Relaxed structures from a DFT study of these cases:
- a 2-atom Rh cluster on fluorinated α-Al2O3(0001), with 15.3 bridging F per nm²
- a single Rh adatom on fluorinated α-Al2O3(0001), with 15.3 bridging F per nm²
- a 3-atom Rh cluster on fluorinated α-Al2O3(0001), with 15.3 bridging F per nm²
- a 4-atom Rh cluster on fluorinated α-Al2O3(0001), with 15.3 bridging F per nm²
- a 5-atom Rh cluster on fluorinated α-Al2O3(0001), with 15.3 bridging F per nm²
- a 6-atom Rh cluster on fluorinated α-Al2O3(0001), with 15.3 bridging F per nm²

They can include metastable forms and reference structures, such as a clean host or a free molecule. Learned potentials proposed many of the starting structures, and made any amorphous part.

A slab (Al42F42O42Rh3, net moment 3 μB), relaxed in rev-vdW-DF2 with the first 28 atoms held:
129
Lattice="12.5758 0 0 -6.2879 10.891 0 0 0 24.8" pbc="T T F"
F 10.911 0.64 2
F 1.388 1.123 2
F 3.873 1.349 2
F 6.419 2.195 2
F 9.472 2.679 2
F -0.618 2.905 2
F 1.928 3.751 2
F 4.981 4.235 2
F 7.466 4.461 2
F -2.564 5.307 2
F 0.489 5.791 2
F 2.975 6.017 2
F 5.521 6.863 2
F -4.002 7.347 2
F -1.516 7.573 2
F 1.03 8.419 2
F 4.082 8.903 2
F 6.568 9.129 2
F -3.462 9.975 2
F -0.409 10.458 2
F 2.077 10.684 2
Al 5.39 1.037 2.824
Al 0.899 2.593 2.824
Al 8.984 4.149 2.824
Al 4.492 5.705 2.824
Al 0.001 7.261 2.824
Al -4.49 8.817 2.824
Al 3.594 10.373 2.824
Al 2.696 0.518 3.176
Al 10.78 2.075 3.176
Al 6.289 3.63 3.176
Al 1.797 5.186 3.176
Al -2.694 6.743 3.176
Al 5.391 8.298 3.175
Al 0.898 9.854 3.176
O 4.28 0.076 4.09
O 6.779 0.556 4.089
O 9.605 0.925 4.09
O -0.212 1.632 4.09
O 2.286 2.112 4.089
O 5.114 2.481 4.089
O 7.873 3.187 4.09
O 10.371 3.667 4.09
O 0.621 4.036 4.09
O 3.381 4.743 4.09
O 5.88 5.224 4.09
O 8.706 5.591 4.089
O -1.11 6.299 4.089
O 1.389 6.778 4.089
O 4.215 7.148 4.09
O 6.974 7.856 4.089
O -3.103 8.335 4.09
O -0.276 8.703 4.09
O 2.484 9.412 4.09
O 4.982 9.892 4.09
O -4.768 10.26 4.089
Al 0.002 0 4.917
Al 8.085 1.556 4.917
Al 3.594 3.111 4.917
Al -0.898 4.668 4.917
Al 7.187 6.224 4.917
Al 2.695 7.779 4.917
Al -1.796 9.335 4.925
Al 5.389 1.036 5.456
Al 0.899 2.594 5.456
Al 8.983 4.149 5.456
Al 4.492 5.705 5.457
Al 0 7.262 5.456
Al -4.489 8.816 5.457
Al 3.595 10.372 5.456
O 8.36 0.112 6.286
O 11.189 0.484 6.287
O 1.114 0.96 6.286
O 3.867 1.672 6.282
O 6.697 2.039 6.287
O 9.198 2.516 6.287
O -0.623 3.224 6.287
O 2.204 3.598 6.287
O 4.707 4.073 6.288
O 7.462 4.777 6.287
O -2.286 5.152 6.287
O 0.216 5.628 6.287
O 2.971 6.335 6.288
O 5.798 6.707 6.287
O 8.298 7.179 6.282
O -1.521 7.891 6.285
O 1.313 8.264 6.281
O 3.811 8.74 6.287
O 6.564 9.447 6.287
O -3.184 9.82 6.285
O -0.682 10.296 6.285
Al 2.697 0.519 7.212
Al 10.78 2.075 7.216
Al 6.288 3.63 7.215
Al 1.797 5.188 7.215
Al -2.696 6.744 7.211
Al 5.392 8.298 7.215
Al 0.899 9.852 7.21
Al 0.002 0 7.535
Al 8.085 1.555 7.534
Al 3.592 3.112 7.535
Al -0.898 4.669 7.534
Al 7.187 6.222 7.535
Al 2.697 7.781 7.535
Al -1.796 9.335 7.554
F 7.042 0.404 8.382
F 9.603 1.229 8.382
F -0.475 1.478 8.381
F 2.546 1.964 8.377
F 5.111 2.783 8.381
F 7.608 3.032 8.382
F -1.94 3.518 8.381
F 0.619 4.342 8.382
F 3.117 4.591 8.381
F 6.145 5.071 8.381
F 8.706 5.888 8.376
F -1.374 6.146 8.384
F 1.654 6.63 8.382
F 4.215 7.453 8.381
F 6.713 7.701 8.381
F -2.856 8.18 8.364
F -0.264 8.994 8.362
F 2.227 9.262 8.376
F 5.249 9.74 8.382
F -4.768 10.564 8.382
F -2.267 10.831 8.364
Rh -1.232 8.066 11.63
Rh -0.905 10.403 11.647
Rh -3.089 9.515 11.744

A slab (Al42F42O42Rh3, net moment 3 μB), relaxed in PBEsol with the first 28 atoms held:
129
Lattice="12.5758 0 0 -6.2879 10.891 0 0 0 24.8" pbc="T T F"
F 10.911 0.64 2
F 1.388 1.123 2
F 3.873 1.349 2
F 6.419 2.195 2
F 9.472 2.679 2
F -0.618 2.905 2
F 1.928 3.751 2
F 4.981 4.235 2
F 7.466 4.461 2
F -2.564 5.307 2
F 0.489 5.791 2
F 2.975 6.017 2
F 5.521 6.863 2
F -4.002 7.347 2
F -1.516 7.573 2
F 1.03 8.419 2
F 4.082 8.903 2
F 6.568 9.129 2
F -3.462 9.975 2
F -0.409 10.458 2
F 2.077 10.684 2
Al 5.39 1.037 2.824
Al 0.899 2.593 2.824
Al 8.984 4.149 2.824
Al 4.492 5.705 2.824
Al 0.001 7.261 2.824
Al -4.49 8.817 2.824
Al 3.594 10.373 2.824
Al 2.696 0.519 3.168
Al 10.78 2.075 3.168
Al 6.289 3.63 3.167
Al 1.797 5.186 3.167
Al -2.694 6.742 3.167
Al 5.391 8.298 3.167
Al 0.899 9.854 3.168
O 4.28 0.077 4.079
O 6.777 0.556 4.079
O 9.606 0.922 4.08
O -0.211 1.633 4.08
O 2.286 2.113 4.081
O 5.114 2.479 4.079
O 7.873 3.189 4.08
O 10.37 3.668 4.079
O 0.624 4.035 4.081
O 3.381 4.745 4.08
O 5.878 5.223 4.079
O 8.707 5.59 4.079
O -1.109 6.301 4.079
O 1.388 6.779 4.079
O 4.215 7.147 4.079
O 6.975 7.856 4.079
O -3.104 8.336 4.079
O -0.276 8.703 4.079
O 2.484 9.412 4.081
O 4.98 9.89 4.081
O -4.767 10.258 4.079
Al 0.001 0.001 4.904
Al 8.086 1.556 4.905
Al 3.595 3.112 4.903
Al -0.898 4.668 4.904
Al 7.188 6.224 4.903
Al 2.695 7.779 4.903
Al -1.796 9.335 4.905
Al 5.391 1.036 5.438
Al 0.899 2.593 5.44
Al 8.984 4.149 5.439
Al 4.493 5.705 5.436
Al -0.001 7.263 5.437
Al -4.489 8.816 5.438
Al 3.594 10.372 5.44
O 8.36 0.114 6.264
O 11.189 0.482 6.265
O 1.112 0.96 6.265
O 3.868 1.668 6.264
O 6.698 2.039 6.262
O 9.198 2.515 6.264
O -0.622 3.224 6.264
O 2.209 3.597 6.271
O 4.705 4.072 6.264
O 7.462 4.781 6.264
O -2.284 5.151 6.264
O 0.212 5.628 6.26
O 2.971 6.336 6.265
O 5.8 6.707 6.262
O 8.3 7.183 6.264
O -1.521 7.893 6.264
O 1.308 8.264 6.263
O 3.808 8.736 6.271
O 6.565 9.449 6.262
O -3.183 9.818 6.264
O -0.684 10.295 6.264
Al 2.694 0.516 7.192
Al 10.78 2.074 7.192
Al 6.29 3.628 7.187
Al 1.79 5.189 7.181
Al -2.692 6.742 7.192
Al 5.396 8.299 7.183
Al 0.898 9.857 7.193
Al 12.575 -0.001 7.508
Al 8.085 1.558 7.509
Al 3.597 3.104 7.506
Al -0.897 4.666 7.509
Al 7.192 6.225 7.507
Al 2.686 7.783 7.506
Al -1.796 9.335 7.508
F 7.052 0.403 8.349
F 9.602 1.24 8.35
F 2.561 1.957 8.349
F 5.113 2.794 8.346
F 7.6 3.033 8.345
F 0.626 4.35 8.343
F 6.143 5.074 8.345
F 8.706 5.906 8.348
F -1.379 6.139 8.347
F 1.656 6.621 8.341
F 6.702 7.697 8.345
F -2.827 8.179 8.349
F -0.278 9.02 8.349
F 2.212 9.254 8.348
F 5.253 9.729 8.345
F -4.773 10.574 8.35
F -0.486 1.469 8.351
F -1.927 3.51 8.351
F 3.124 4.593 8.358
F 4.211 7.444 8.356
F -2.283 10.806 8.35
Rh 4.138 5.815 10.492
Rh 3.644 4.8 12.546
Rh 4.78 6.828 12.503

A slab (Al42F42O42Rh3, net moment 3 μB), relaxed in rev-vdW-DF2 with the first 28 atoms held:
129
Lattice="12.5758 0 0 -6.2879 10.891 0 0 0 24.8" pbc="T T F"
F 10.911 0.64 2
F 1.388 1.123 2
F 3.873 1.349 2
F 6.419 2.195 2
F 9.472 2.679 2
F -0.618 2.905 2
F 1.928 3.751 2
F 4.981 4.235 2
F 7.466 4.461 2
F -2.564 5.307 2
F 0.489 5.791 2
F 2.975 6.017 2
F 5.521 6.863 2
F -4.002 7.347 2
F -1.516 7.573 2
F 1.03 8.419 2
F 4.082 8.903 2
F 6.568 9.129 2
F -3.462 9.975 2
F -0.409 10.458 2
F 2.077 10.684 2
Al 5.39 1.037 2.824
Al 0.899 2.593 2.824
Al 8.984 4.149 2.824
Al 4.492 5.705 2.824
Al 0.001 7.261 2.824
Al -4.49 8.817 2.824
Al 3.594 10.373 2.824
Al 2.696 0.519 3.176
Al 10.78 2.075 3.177
Al 6.289 3.63 3.176
Al 1.797 5.186 3.176
Al -2.694 6.742 3.176
Al 5.391 8.299 3.176
Al 0.899 9.854 3.176
O 4.279 0.077 4.09
O 6.778 0.556 4.09
O 9.605 0.924 4.09
O -0.212 1.632 4.09
O 2.287 2.112 4.091
O 5.114 2.48 4.09
O 7.873 3.188 4.09
O 10.371 3.667 4.09
O 0.623 4.036 4.091
O 3.381 4.744 4.09
O 5.879 5.223 4.09
O 8.707 5.592 4.09
O -1.11 6.3 4.089
O 1.388 6.779 4.089
O 4.215 7.148 4.09
O 6.975 7.856 4.09
O -3.103 8.335 4.09
O -0.276 8.704 4.09
O 2.483 9.412 4.091
O 4.981 9.89 4.091
O -4.767 10.26 4.09
Al 0.001 0 4.918
Al 8.086 1.556 4.919
Al 3.595 3.112 4.917
Al -0.898 4.668 4.919
Al 7.187 6.223 4.917
Al 2.695 7.779 4.916
Al -1.796 9.336 4.919
Al 5.391 1.036 5.457
Al 0.899 2.593 5.458
Al 8.984 4.149 5.457
Al 4.493 5.705 5.455
Al -0.001 7.263 5.456
Al -4.489 8.816 5.456
Al 3.594 10.373 5.458
O 8.359 0.112 6.286
O 11.189 0.484 6.286
O 1.114 0.96 6.287
O 3.867 1.666 6.285
O 6.698 2.04 6.284
O 9.199 2.515 6.286
O -0.623 3.223 6.286
O 2.207 3.598 6.29
O 4.707 4.071 6.285
O 7.461 4.78 6.285
O -2.285 5.152 6.286
O 0.214 5.628 6.282
O 2.97 6.335 6.285
O 5.799 6.708 6.284
O 8.301 7.183 6.285
O -1.522 7.892 6.285
O 1.307 8.265 6.284
O 3.81 8.736 6.289
O 6.564 9.448 6.284
O -3.184 9.82 6.285
O -0.683 10.295 6.285
Al 2.694 0.516 7.217
Al 10.78 2.074 7.218
Al 6.29 3.628 7.213
Al 1.791 5.189 7.206
Al -2.692 6.742 7.218
Al 5.396 8.3 7.208
Al 0.897 9.857 7.218
Al 12.575 0 7.539
Al 8.085 1.557 7.54
Al 3.596 3.103 7.535
Al -0.897 4.667 7.54
Al 7.192 6.225 7.537
Al 2.687 7.784 7.534
Al -1.796 9.335 7.539
F 7.04 0.407 8.379
F 9.604 1.228 8.38
F -0.475 1.478 8.381
F 2.549 1.961 8.379
F 5.114 2.783 8.377
F 7.61 3.04 8.376
F -1.94 3.516 8.38
F 0.627 4.338 8.373
F 3.13 4.596 8.383
F 6.135 5.077 8.372
F 8.707 5.893 8.378
F -1.37 6.147 8.378
F 1.649 6.626 8.372
F 4.211 7.437 8.38
F 6.708 7.702 8.377
F -2.84 8.184 8.379
F -0.277 9.007 8.378
F 2.222 9.261 8.378
F 5.242 9.734 8.376
F -4.77 10.561 8.379
F -2.272 10.815 8.379
Rh 4.169 5.809 10.587
Rh 4.815 6.832 12.618
Rh 3.661 4.782 12.657

A slab (Al42F42O42Rh4, net moment 4 μB), relaxed in r2SCAN+rVV10 with the first 28 atoms held:
130
Lattice="12.5758 0 0 -6.2879 10.891 0 0 0 24.8" pbc="T T F"
F 10.911 0.64 2
F 1.388 1.123 2
F 3.873 1.349 2
F 6.419 2.195 2
F 9.472 2.679 2
F -0.618 2.905 2
F 1.928 3.751 2
F 4.981 4.235 2
F 7.466 4.461 2
F -2.564 5.307 2
F 0.489 5.791 2
F 2.975 6.017 2
F 5.521 6.863 2
F -4.002 7.347 2
F -1.516 7.573 2
F 1.03 8.419 2
F 4.082 8.903 2
F 6.568 9.129 2
F -3.462 9.975 2
F -0.409 10.458 2
F 2.077 10.684 2
Al 5.39 1.037 2.824
Al 0.899 2.593 2.824
Al 8.984 4.149 2.824
Al 4.492 5.705 2.824
Al 0.001 7.261 2.824
Al -4.49 8.817 2.824
Al 3.594 10.373 2.824
Al 10.78 2.075 3.15
Al 6.289 3.63 3.15
Al 1.797 5.186 3.15
Al 5.391 8.298 3.15
Al 2.696 0.518 3.151
Al -2.694 6.743 3.15
Al 0.898 9.854 3.15
O 4.281 0.075 4.065
O 6.778 0.557 4.064
O 9.604 0.924 4.064
O -0.212 1.632 4.064
O 2.286 2.114 4.063
O 5.114 2.48 4.064
O 7.874 3.187 4.065
O 10.371 3.668 4.065
O 0.621 4.036 4.064
O 3.383 4.743 4.064
O 5.88 5.225 4.064
O 8.706 5.59 4.064
O -1.109 6.299 4.064
O 1.389 6.78 4.064
O 4.215 7.147 4.064
O 6.975 7.855 4.063
O -3.102 8.336 4.064
O -0.277 8.703 4.065
O 2.485 9.411 4.064
O 4.982 9.893 4.064
O -4.769 10.259 4.064
Al 0.002 0.001 4.88
Al 8.085 1.555 4.879
Al 3.595 3.112 4.88
Al -0.897 4.668 4.879
Al 7.187 6.223 4.879
Al 2.696 7.779 4.878
Al -1.796 9.335 4.888
Al 5.389 1.036 5.426
Al 0.9 2.594 5.423
Al 8.983 4.148 5.424
Al 4.493 5.705 5.424
Al 0 7.263 5.424
Al -4.49 8.817 5.424
Al 3.596 10.372 5.423
O 8.364 0.112 6.24
O 11.188 0.482 6.242
O 1.11 0.962 6.237
O 3.868 1.675 6.235
O 6.697 2.037 6.243
O 9.197 2.517 6.242
O -0.621 3.225 6.242
O 2.205 3.598 6.239
O 4.706 4.074 6.242
O 7.463 4.777 6.241
O -2.286 5.149 6.241
O 0.214 5.63 6.242
O 2.973 6.336 6.242
O 5.798 6.705 6.242
O 8.296 7.181 6.237
O -1.518 7.892 6.242
O 1.312 8.26 6.237
O 3.809 8.741 6.241
O 6.564 9.447 6.24
O -3.184 9.816 6.239
O -0.681 10.294 6.241
Al 2.694 0.521 7.161
Al 10.781 2.074 7.163
Al 6.287 3.629 7.163
Al 1.797 5.187 7.162
Al -2.695 6.742 7.156
Al 5.392 8.298 7.163
Al 0.901 9.852 7.156
Al 0.003 0 7.474
Al 8.086 1.555 7.473
Al 3.592 3.111 7.474
Al -0.898 4.668 7.473
Al 7.188 6.222 7.472
Al 2.698 7.779 7.471
Al -1.799 9.339 7.493
F 7.061 0.396 8.311
F 9.599 1.243 8.312
F -0.485 1.468 8.311
F 2.547 1.967 8.298
F 5.107 2.799 8.312
F 7.597 3.02 8.314
F -1.925 3.513 8.311
F 0.616 4.358 8.313
F 3.107 4.581 8.311
F 6.161 5.068 8.312
F 8.702 5.905 8.308
F -1.385 6.136 8.313
F 1.668 6.627 8.311
F 4.211 7.466 8.311
F 6.703 7.689 8.313
F -2.841 8.173 8.294
F -0.267 9 8.297
F 2.213 9.247 8.309
F 5.262 9.735 8.312
F -4.771 10.575 8.303
F -2.269 10.833 8.276
Rh -1.29 9.04 11.181
Rh 5.363 0.433 11.327
Rh -3.549 9.399 11.456
Rh 3.082 0.776 11.631

A slab (Al42F42O42Rh4, net moment 4 μB), relaxed in r2SCAN+rVV10 with the first 28 atoms held:
130
Lattice="12.5758 0 0 -6.2879 10.891 0 0 0 24.8" pbc="T T F"
F 10.911 0.64 2
F 1.388 1.123 2
F 3.873 1.349 2
F 6.419 2.195 2
F 9.472 2.679 2
F -0.618 2.905 2
F 1.928 3.751 2
F 4.981 4.235 2
F 7.466 4.461 2
F -2.564 5.307 2
F 0.489 5.791 2
F 2.975 6.017 2
F 5.521 6.863 2
F -4.002 7.347 2
F -1.516 7.573 2
F 1.03 8.419 2
F 4.082 8.903 2
F 6.568 9.129 2
F -3.462 9.975 2
F -0.409 10.458 2
F 2.077 10.684 2
Al 5.39 1.037 2.824
Al 0.899 2.593 2.824
Al 8.984 4.149 2.824
Al 4.492 5.705 2.824
Al 0.001 7.261 2.824
Al -4.49 8.817 2.824
Al 3.594 10.373 2.824
Al 10.78 2.074 3.15
Al 6.289 3.63 3.15
Al 1.797 5.186 3.15
Al 5.391 8.298 3.15
Al 2.696 0.518 3.151
Al -2.694 6.743 3.15
Al 0.899 9.854 3.15
O 4.281 0.075 4.065
O 6.778 0.557 4.065
O 9.605 0.924 4.065
O -0.211 1.631 4.064
O 2.287 2.113 4.064
O 5.113 2.48 4.064
O 7.873 3.187 4.064
O 10.371 3.667 4.064
O 0.621 4.035 4.064
O 3.382 4.744 4.065
O 5.879 5.225 4.064
O 8.705 5.59 4.063
O -1.109 6.299 4.064
O 1.389 6.78 4.063
O 4.214 7.147 4.064
O 6.974 7.855 4.063
O -3.103 8.337 4.065
O -0.276 8.703 4.065
O 2.485 9.411 4.064
O 4.982 9.892 4.065
O -4.768 10.259 4.064
Al 0.002 0 4.88
Al 8.085 1.556 4.88
Al 3.594 3.111 4.879
Al -0.899 4.668 4.878
Al 7.187 6.224 4.88
Al 2.696 7.779 4.878
Al -1.795 9.335 4.888
Al 5.389 1.036 5.424
Al 0.899 2.594 5.423
Al 8.982 4.149 5.423
Al 4.493 5.705 5.423
Al 0 7.261 5.424
Al -4.488 8.816 5.426
Al 3.595 10.372 5.423
O 8.363 0.113 6.24
O 11.188 0.482 6.243
O 1.112 0.962 6.24
O 3.869 1.673 6.238
O 6.696 2.037 6.242
O 9.196 2.517 6.242
O -0.62 3.224 6.242
O 2.204 3.596 6.241
O 4.705 4.074 6.242
O 7.461 4.777 6.24
O -2.285 5.148 6.237
O 0.216 5.628 6.239
O 2.973 6.336 6.243
O 5.797 6.705 6.242
O 8.295 7.18 6.235
O -1.517 7.893 6.239
O 1.312 8.261 6.237
O 3.81 8.741 6.241
O 6.567 9.448 6.242
O -3.183 9.82 6.241
O -0.685 10.297 6.243
Al 2.695 0.52 7.158
Al 10.78 2.074 7.163
Al 6.288 3.63 7.162
Al 1.796 5.187 7.161
Al -2.696 6.741 7.16
Al 5.393 8.297 7.164
Al 0.9 9.853 7.155
Al 0.003 0 7.475
Al 8.084 1.555 7.474
Al 3.592 3.113 7.472
Al -0.898 4.668 7.471
Al 7.188 6.222 7.475
Al 2.698 7.78 7.471
Al -1.799 9.332 7.494
F 7.058 0.398 8.312
F 9.599 1.244 8.312
F -0.486 1.468 8.312
F 2.562 1.96 8.309
F 5.106 2.8 8.312
F 7.597 3.021 8.313
F -1.926 3.514 8.312
F 0.616 4.359 8.313
F 3.107 4.581 8.311
F 6.159 5.067 8.311
F 8.703 5.892 8.3
F -1.376 6.14 8.299
F 1.667 6.628 8.314
F 4.209 7.468 8.312
F 6.701 7.689 8.312
F -2.855 8.175 8.278
F -0.264 9.007 8.293
F 2.213 9.249 8.309
F 5.263 9.736 8.313
F -4.771 10.583 8.312
F -2.271 10.826 8.297
Rh -0.778 7.631 11.231
Rh -1.768 9.716 11.279
Rh -2.858 6.675 11.535
Rh -3.853 8.77 11.565

A slab (Al42F42O42Rh4, net moment 4 μB), relaxed in r2SCAN+rVV10 with the first 28 atoms held:
130
Lattice="12.5758 0 0 -6.2879 10.891 0 0 0 24.8" pbc="T T F"
F 10.911 0.64 2
F 1.388 1.123 2
F 3.873 1.349 2
F 6.419 2.195 2
F 9.472 2.679 2
F -0.618 2.905 2
F 1.928 3.751 2
F 4.981 4.235 2
F 7.466 4.461 2
F -2.564 5.307 2
F 0.489 5.791 2
F 2.975 6.017 2
F 5.521 6.863 2
F -4.002 7.347 2
F -1.516 7.573 2
F 1.03 8.419 2
F 4.082 8.903 2
F 6.568 9.129 2
F -3.462 9.975 2
F -0.409 10.458 2
F 2.077 10.684 2
Al 5.39 1.037 2.824
Al 0.899 2.593 2.824
Al 8.984 4.149 2.824
Al 4.492 5.705 2.824
Al 0.001 7.261 2.824
Al -4.49 8.817 2.824
Al 3.594 10.373 2.824
Al 6.289 3.63 3.15
Al 5.391 8.298 3.15
Al 2.695 0.519 3.15
Al 10.78 2.075 3.15
Al 1.796 5.186 3.15
Al -2.693 6.742 3.151
Al 0.899 9.853 3.15
O 4.28 0.076 4.064
O 6.778 0.557 4.064
O 9.604 0.923 4.064
O -0.211 1.631 4.065
O 2.287 2.112 4.064
O 5.113 2.479 4.065
O 7.873 3.187 4.063
O 10.372 3.668 4.065
O 0.621 4.035 4.065
O 3.383 4.743 4.064
O 5.88 5.225 4.064
O 8.705 5.591 4.064
O -1.109 6.299 4.065
O 1.389 6.78 4.064
O 4.215 7.147 4.064
O 6.975 7.856 4.064
O -3.103 8.337 4.064
O -0.276 8.703 4.064
O 2.484 9.41 4.065
O 4.982 9.892 4.064
O -4.769 10.259 4.065
Al 0.001 0 4.88
Al 8.085 1.556 4.879
Al 3.594 3.111 4.88
Al -0.897 4.668 4.889
Al 7.187 6.224 4.878
Al 2.695 7.778 4.88
Al -1.795 9.335 4.88
Al 5.391 1.037 5.424
Al 0.899 2.595 5.424
Al 8.985 4.149 5.423
Al 4.492 5.704 5.423
Al 0 7.259 5.425
Al -4.49 8.817 5.424
Al 3.592 10.371 5.423
O 8.361 0.11 6.241
O 11.188 0.48 6.24
O 1.112 0.962 6.242
O 3.872 1.668 6.242
O 6.697 2.038 6.243
O 9.193 2.513 6.235
O -0.62 3.224 6.241
O 2.211 3.593 6.237
O 4.708 4.074 6.241
O 7.464 4.779 6.241
O -2.286 5.148 6.24
O 0.216 5.627 6.24
O 2.974 6.336 6.24
O 5.798 6.705 6.242
O 8.298 7.184 6.239
O -1.522 7.897 6.235
O 1.307 8.26 6.242
O 3.807 8.741 6.242
O 6.566 9.448 6.242
O -3.185 9.82 6.24
O -0.684 10.298 6.242
Al 2.696 0.519 7.162
Al 10.779 2.073 7.152
Al 6.29 3.63 7.161
Al 1.798 5.185 7.16
Al -2.692 6.743 7.16
Al 5.39 8.299 7.163
Al 0.897 9.852 7.164
Al 0 0.001 7.474
Al 8.085 1.553 7.472
Al 3.595 3.112 7.473
Al -0.897 4.67 7.494
Al 7.187 6.225 7.47
Al 2.694 7.777 7.475
Al -1.797 9.334 7.475
F 7.058 0.401 8.312
F 9.6 1.237 8.307
F -0.489 1.469 8.312
F 2.567 1.958 8.312
F 5.111 2.8 8.311
F 7.604 3.023 8.314
F -1.952 3.505 8.286
F 0.631 4.333 8.295
F 3.114 4.581 8.308
F 6.164 5.068 8.314
F 8.7 5.903 8.305
F -1.373 6.161 8.281
F 1.67 6.62 8.311
F 4.21 7.467 8.312
F 6.701 7.691 8.312
F -2.843 8.187 8.299
F -0.283 9.023 8.312
F 2.209 9.246 8.312
F 5.261 9.737 8.312
F -4.774 10.582 8.313
F -2.283 10.804 8.311
Rh 9.601 4.837 11.143
Rh -0.792 4.089 11.302
Rh -2.211 6.995 11.542
Rh -0.037 6.237 11.659

A slab (Al42F42O42Rh4, net moment 4 μB), relaxed in r2SCAN+rVV10 with the first 28 atoms held:
130
Lattice="12.5758 0 0 -6.2879 10.891 0 0 0 24.8" pbc="T T F"
F 10.911 0.64 2
F 1.388 1.123 2
F 3.873 1.349 2
F 6.419 2.195 2
F 9.472 2.679 2
F -0.618 2.905 2
F 1.928 3.751 2
F 4.981 4.235 2
F 7.466 4.461 2
F -2.564 5.307 2
F 0.489 5.791 2
F 2.975 6.017 2
F 5.521 6.863 2
F -4.002 7.347 2
F -1.516 7.573 2
F 1.03 8.419 2
F 4.082 8.903 2
F 6.568 9.129 2
F -3.462 9.975 2
F -0.409 10.458 2
F 2.077 10.684 2
Al 5.39 1.037 2.824
Al 0.899 2.593 2.824
Al 8.984 4.149 2.824
Al 4.492 5.705 2.824
Al 0.001 7.261 2.824
Al -4.49 8.817 2.824
Al 3.594 10.373 2.824
Al 2.696 0.519 3.154
Al 10.78 2.075 3.154
Al 6.289 3.63 3.153
Al 1.796 5.186 3.155
Al -2.693 6.742 3.154
Al 5.39 8.298 3.154
Al 0.899 9.854 3.154
O 4.28 0.076 4.066
O 6.779 0.557 4.067
O 9.605 0.923 4.066
O -0.212 1.632 4.067
O 2.287 2.111 4.066
O 5.114 2.48 4.067
O 7.872 3.188 4.066
O 10.372 3.668 4.067
O 0.622 4.035 4.068
O 3.382 4.744 4.066
O 5.88 5.224 4.066
O 8.707 5.591 4.065
O -1.11 6.299 4.068
O 1.389 6.779 4.066
O 4.216 7.148 4.066
O 6.974 7.856 4.066
O -3.103 8.336 4.066
O -0.275 8.704 4.066
O 2.483 9.411 4.067
O 4.981 9.891 4.067
O -4.768 10.259 4.066
Al 0.001 0 4.881
Al 8.086 1.556 4.88
Al 3.593 3.112 4.881
Al -0.898 4.668 4.892
Al 7.188 6.224 4.878
Al 2.695 7.778 4.882
Al -1.795 9.335 4.883
Al 5.391 1.036 5.427
Al 0.898 2.595 5.427
Al 8.985 4.149 5.426
Al 4.493 5.705 5.425
Al 0 7.259 5.427
Al -4.49 8.818 5.426
Al 3.592 10.371 5.426
O 8.36 0.111 6.243
O 11.188 0.482 6.243
O 1.112 0.962 6.244
O 3.871 1.669 6.244
O 6.697 2.038 6.245
O 9.195 2.514 6.239
O -0.621 3.225 6.246
O 2.21 3.594 6.24
O 4.709 4.073 6.243
O 7.463 4.779 6.242
O -2.288 5.148 6.243
O 0.216 5.627 6.242
O 2.974 6.336 6.241
O 5.798 6.706 6.243
O 8.296 7.183 6.241
O -1.521 7.898 6.237
O 1.307 8.261 6.244
O 3.807 8.74 6.245
O 6.565 9.448 6.244
O -3.185 9.821 6.241
O -0.684 10.298 6.244
Al 2.696 0.519 7.163
Al 10.779 2.074 7.155
Al 6.29 3.63 7.161
Al 1.799 5.185 7.16
Al -2.692 6.745 7.158
Al 5.389 8.299 7.163
Al 0.897 9.851 7.166
Al 0.001 0.001 7.477
Al 8.085 1.553 7.475
Al 3.596 3.112 7.475
Al -0.896 4.673 7.5
Al 7.185 6.224 7.471
Al 2.694 7.778 7.478
Al -1.797 9.334 7.48
F 7.057 0.401 8.314
F 9.599 1.239 8.31
F -0.487 1.469 8.314
F 2.566 1.959 8.313
F 5.111 2.799 8.312
F 7.604 3.023 8.314
F -1.943 3.506 8.302
F 0.632 4.332 8.297
F 3.115 4.58 8.31
F 6.163 5.068 8.315
F 8.699 5.903 8.312
F -1.372 6.167 8.277
F 1.67 6.62 8.311
F 4.21 7.467 8.313
F 6.702 7.69 8.312
F -2.848 8.188 8.295
F -0.283 9.021 8.311
F 2.209 9.246 8.314
F 5.262 9.737 8.314
F -4.774 10.581 8.315
F -2.283 10.804 8.314
Rh -2.904 5.248 11.09
Rh -0.728 4.478 11.236
Rh -2.12 7.387 11.572
Rh 0.039 6.608 11.67
